Relaxed point defects in SiBe2S2Br4 (Fdd2)

Each is one defect in a periodic cell, named by the atoms that it adds and removes. Nearby atoms may have rearranged, and its site needn't be the most stable one. Unless it was free, the lattice is the bulk crystal's, which may come from another functional.

Al in place of one Si atom (AlBe16Br32S16Si7, charge +1), loosely relaxed in r2SCAN+rVV10:
72
Lattice="7.191 7.1543 0 3.5955 -10.7315 0 3.5955 0 -15.9082" pbc="T T T"
Be 8.956 -5.327 -15.887
Be 8.986 -1.787 -15.903
Be 9.025 1.754 -15.888
Be 5.394 -5.364 -15.843
S 7.194 -9.66 -14.935
S 10.784 6.079 -14.933
S 7.183 -5.324 -14.727
S 10.748 -5.316 -14.734
S 10.767 -1.866 -14.723
S 7.208 -1.709 -14.723
S 7.233 1.741 -14.731
S 10.796 1.75 -14.727
Si 7.136 -3.526 -13.578
Si 10.841 -0.049 -13.579
Si 7.192 3.579 -13.631
Al 3.595 0.02 -12.845
Br 5.49 -7.23 -12.38
Br 5.299 -3.5 -12.378
Br 9.02 -7.185 -12.344
Br 8.956 3.612 -12.34
Br 8.809 -3.565 -12.181
Br 9.171 -0.01 -12.181
Br 12.411 -3.608 -11.868
Br 5.567 0.035 -11.868
Br 7.14 -8.916 -9.192
Br 7.228 -5.37 -9.218
Br 10.719 -5.37 -9.2
Br 3.646 -1.811 -9.191
Br 7.151 -1.793 -9.192
Br 10.824 -1.784 -9.193
Br 7.259 1.797 -9.202
Br 10.751 1.794 -9.222
Be 7.188 -7.137 -7.88
Be 3.599 -3.593 -7.883
Be 7.193 -3.586 -7.89
Be 10.783 -3.578 -7.888
Be 3.596 0.003 -7.899
Be 7.194 0.005 -7.891
Be 10.784 0.01 -7.894
Be 7.191 3.579 -7.884
S 5.387 -7.158 -6.731
S 5.396 -3.58 -6.73
S 8.988 -3.587 -6.729
S 1.8 0.004 -6.74
S 5.393 0.003 -6.742
S 8.99 0.015 -6.735
S 5.394 3.59 -6.729
S 8.989 3.564 -6.732
Si 5.383 -5.37 -5.575
Si 8.986 -1.784 -5.593
Si 5.397 1.794 -5.585
Si 8.995 5.363 -5.591
Br 3.562 -1.802 -4.27
Br 7.23 -1.77 -4.269
Br 10.729 -1.785 -4.25
Br 3.642 -5.368 -4.23
Br 7.129 -5.377 -4.24
Br 3.652 1.799 -4.248
Br 7.136 1.794 -4.238
Br 7.253 5.365 -4.247
Br 8.807 -3.586 -1.473
Br 1.98 0.01 -1.473
Br 5.358 -3.566 -1.314
Br 5.429 -0.008 -1.315
Br 5.322 -7.193 -1.235
Br 1.695 -3.546 -1.233
Br 9.092 -0.029 -1.233
Br 5.465 3.618 -1.235
Be 8.82 -5.28 -0.091
Be 8.813 -1.872 -0.107
Be 1.961 -1.701 -0.1
Be 1.981 1.706 -0.097

Al in place of one Si atom (AlBe16Br32S16Si7, atomic moments summing to 0.7 μB), relaxed in r2SCAN+rVV10:
72
Lattice="7.191 7.1543 0 3.5955 -10.7315 0 3.5955 0 -15.9082" pbc="T T T"
Be 12.577 -5.361 -15.895
Be 8.989 -1.787 -15.892
Be 5.4 1.787 -15.895
S 7.191 -9.074 -14.776
S 7.194 -5.366 -14.767
S 10.784 1.794 -14.768
S 10.788 5.501 -14.776
S 10.781 -5.349 -14.741
S 7.186 -1.773 -14.738
S 10.792 -1.799 -14.739
S 7.197 1.777 -14.741
Si 7.172 -3.575 -13.598
Si 10.808 0.003 -13.598
Si 7.193 3.579 -13.603
Al 3.595 0.002 -13.195
Br 5.402 -7.162 -12.311
Br 9.034 -7.183 -12.283
Br 5.387 -3.566 -12.311
Br 8.947 3.611 -12.282
Br 8.879 -3.581 -12.231
Br 9.101 0.007 -12.233
Br 12.491 -3.57 -11.983
Br 5.487 -0.005 -11.984
Br 7.141 -8.922 -9.199
Br 7.236 -5.371 -9.212
Br 10.73 -5.367 -9.203
Br 3.646 -1.807 -9.199
Br 7.147 -1.791 -9.202
Br 10.83 -1.784 -9.201
Br 7.248 1.792 -9.203
Br 10.741 1.795 -9.212
Be 7.19 -7.151 -7.885
Be 3.596 -3.579 -7.885
Be 7.194 -3.578 -7.895
Be 10.787 -3.576 -7.896
Be 3.596 0.001 -7.908
Be 7.19 0 -7.896
Be 10.783 0.003 -7.895
Be 7.191 3.578 -7.89
S 5.389 -7.155 -6.734
S 5.397 -3.575 -6.734
S 8.99 -3.584 -6.736
S 1.801 0.004 -6.744
S 5.391 -0.003 -6.743
S 8.987 0.008 -6.736
S 5.394 3.585 -6.731
S 8.988 3.57 -6.731
Si 5.392 -5.365 -5.578
Si 8.989 -1.788 -5.586
Si 5.39 1.788 -5.584
Si 8.988 5.368 -5.586
Br 3.539 -1.788 -4.25
Br 3.651 -5.363 -4.241
Br 7.135 -5.369 -4.243
Br 7.248 -1.786 -4.249
Br 10.731 -1.789 -4.249
Br 3.648 1.79 -4.247
Br 7.13 1.787 -4.246
Br 7.249 5.372 -4.245
Br 5.351 -7.161 -1.306
Br 1.751 -3.576 -1.314
Br 5.442 -3.561 -1.309
Br 8.939 -3.585 -1.323
Br 1.849 0.012 -1.324
Br 5.345 -0.012 -1.309
Br 9.037 0.003 -1.314
Br 5.436 3.588 -1.307
Be 5.4 -5.361 -0.009
Be 1.803 -1.78 0
Be 8.984 -1.793 0.001
Be 5.386 1.788 -0.009
Be 8.989 1.79 -0.011

Al in place of one Si atom (AlBe36Br72S36Si17, charge -1), relaxed in r2SCAN+rVV10:
162
Lattice="10.7865 10.7315 0 10.7865 -10.7315 0 0 10.7315 -15.9082" pbc="T T T"
Be 9.067 1.799 -15.872
Be 12.506 1.8 -15.86
Be 5.394 5.366 -15.873
Be 8.988 5.358 -15.882
Be 12.587 5.356 -15.892
Be 16.18 5.366 -15.862
Be 5.372 8.941 -15.859
Be 8.986 8.947 -15.885
Be 12.588 8.946 -15.875
Be 16.203 8.941 -15.869
Be 5.371 12.523 -15.869
Be 8.986 12.518 -15.875
Be 12.588 12.517 -15.885
Be 16.203 12.523 -15.859
Be 8.987 16.108 -15.892
Be 12.586 16.106 -15.882
Be 9.067 19.663 -15.86
Be 12.507 19.665 -15.872
S 10.783 1.847 -14.728
S 7.191 5.363 -14.719
S 10.79 5.365 -14.725
S 14.377 5.363 -14.718
S 3.569 8.942 -14.73
S 7.193 8.944 -14.722
S 14.386 8.944 -14.722
S 17.999 8.943 -14.728
S 10.784 8.954 -14.725
S 3.574 12.521 -14.727
S 7.187 12.52 -14.722
S 10.79 12.51 -14.725
S 14.381 12.52 -14.722
S 18.005 12.522 -14.729
S 7.197 16.101 -14.718
S 10.784 16.099 -14.725
S 14.382 16.1 -14.719
S 10.791 19.617 -14.729
Si 7.207 3.566 -13.559
Si 14.367 3.566 -13.557
Si 3.581 7.166 -13.559
Si 10.787 7.155 -13.575
Si 17.994 7.167 -13.558
Si 7.19 10.732 -13.558
Si 14.384 10.732 -13.558
Si 10.787 14.309 -13.575
Al 10.787 0 -13.416
Br 5.454 3.574 -12.227
Br 8.934 3.579 -12.208
Br 12.638 3.575 -12.209
Br 16.119 3.578 -12.225
Br 1.853 7.154 -12.209
Br 5.333 7.159 -12.227
Br 9.042 7.151 -12.24
Br 12.53 7.159 -12.238
Br 16.241 7.156 -12.226
Br 19.723 7.159 -12.21
Br 5.438 10.729 -12.241
Br 8.929 10.734 -12.213
Br 12.645 10.731 -12.213
Br 16.136 10.735 -12.241
Br 9.044 14.306 -12.238
Br 12.531 14.313 -12.239
Br 8.957 -0.007 -12.044
Br 12.618 0.008 -12.045
Br 10.835 -1.803 -9.227
Br 7.238 1.788 -9.225
Br 10.738 1.804 -9.227
Br 14.429 1.786 -9.226
Br 3.646 5.357 -9.229
Br 7.141 5.374 -9.229
Br 10.834 5.359 -9.228
Br 14.338 5.373 -9.228
Br 18.022 5.358 -9.228
Br 3.549 8.943 -9.225
Br 7.235 8.935 -9.235
Br 14.432 8.935 -9.233
Br 17.93 8.945 -9.226
Br 10.738 8.95 -9.233
Br 7.141 12.528 -9.233
Br 10.836 12.513 -9.233
Br 14.339 12.528 -9.235
Br 10.739 16.104 -9.229
Be 10.786 -3.568 -7.913
Be 7.193 0.001 -7.919
Be 10.786 0 -7.937
Be 14.38 -0.001 -7.919
Be 3.595 3.578 -7.914
Be 7.189 3.573 -7.922
Be 10.786 3.568 -7.913
Be 14.382 3.572 -7.921
Be 17.976 3.578 -7.913
Be 3.598 7.158 -7.921
Be 7.191 7.154 -7.914
Be 10.785 7.153 -7.923
Be 14.383 7.153 -7.913
Be 17.977 7.16 -7.921
Be 7.19 10.731 -7.926
Be 10.787 10.732 -7.915
Be 14.382 10.732 -7.925
Be 10.787 14.311 -7.924
S 8.986 -3.581 -6.756
S 12.588 -3.578 -6.758
S 5.39 -0.001 -6.763
S 8.992 0.002 -6.763
S 12.58 -0.002 -6.763
S 16.183 0.001 -6.764
S 1.795 3.573 -6.76
S 5.392 3.582 -6.758
S 8.985 3.578 -6.758
S 12.587 3.582 -6.756
S 16.177 3.575 -6.758
S 19.779 3.577 -6.762
S 5.394 7.15 -6.758
S 8.991 7.159 -6.76
S 12.581 7.154 -6.761
S 16.182 7.157 -6.758
S 8.987 10.729 -6.764
S 12.587 10.734 -6.763
Si 8.989 -1.787 -5.603
Si 5.391 1.788 -5.602
Si 12.585 1.788 -5.603
Si 1.799 5.364 -5.599
Si 8.987 5.367 -5.598
Si 16.18 5.366 -5.598
Si 5.396 8.943 -5.601
Si 12.585 8.945 -5.599
Si 8.989 12.519 -5.6
Br 10.844 -5.367 -4.263
Br 7.249 -1.781 -4.265
Br 10.731 -1.789 -4.266
Br 14.436 -1.786 -4.27
Br 3.651 1.787 -4.264
Br 7.137 1.788 -4.271
Br 10.842 1.791 -4.266
Br 14.325 1.783 -4.265
Br 18.031 1.791 -4.269
Br 3.541 5.365 -4.264
Br 7.246 5.368 -4.263
Br 10.729 5.367 -4.262
Br 14.437 5.367 -4.263
Br 17.923 5.365 -4.264
Br 7.136 8.945 -4.264
Br 10.845 8.949 -4.261
Br 14.329 8.942 -4.268
Br 10.728 12.515 -4.262
Br 9.038 -7.118 -1.314
Br 12.535 -7.136 -1.311
Br 5.451 -3.569 -1.277
Br 8.949 -3.574 -1.286
Br 12.624 -3.56 -1.287
Br 16.123 -3.585 -1.277
Br 1.82 0.011 -1.287
Br 5.339 -0.008 -1.273
Br 9.039 0.009 -1.293
Br 12.535 -0.008 -1.293
Br 16.235 0.009 -1.274
Br 19.754 -0.01 -1.286
Br 5.452 3.585 -1.277
Br 8.95 3.561 -1.287
Br 12.625 3.574 -1.286
Br 16.123 3.569 -1.277
Br 9.037 7.137 -1.312
Br 12.537 7.118 -1.314
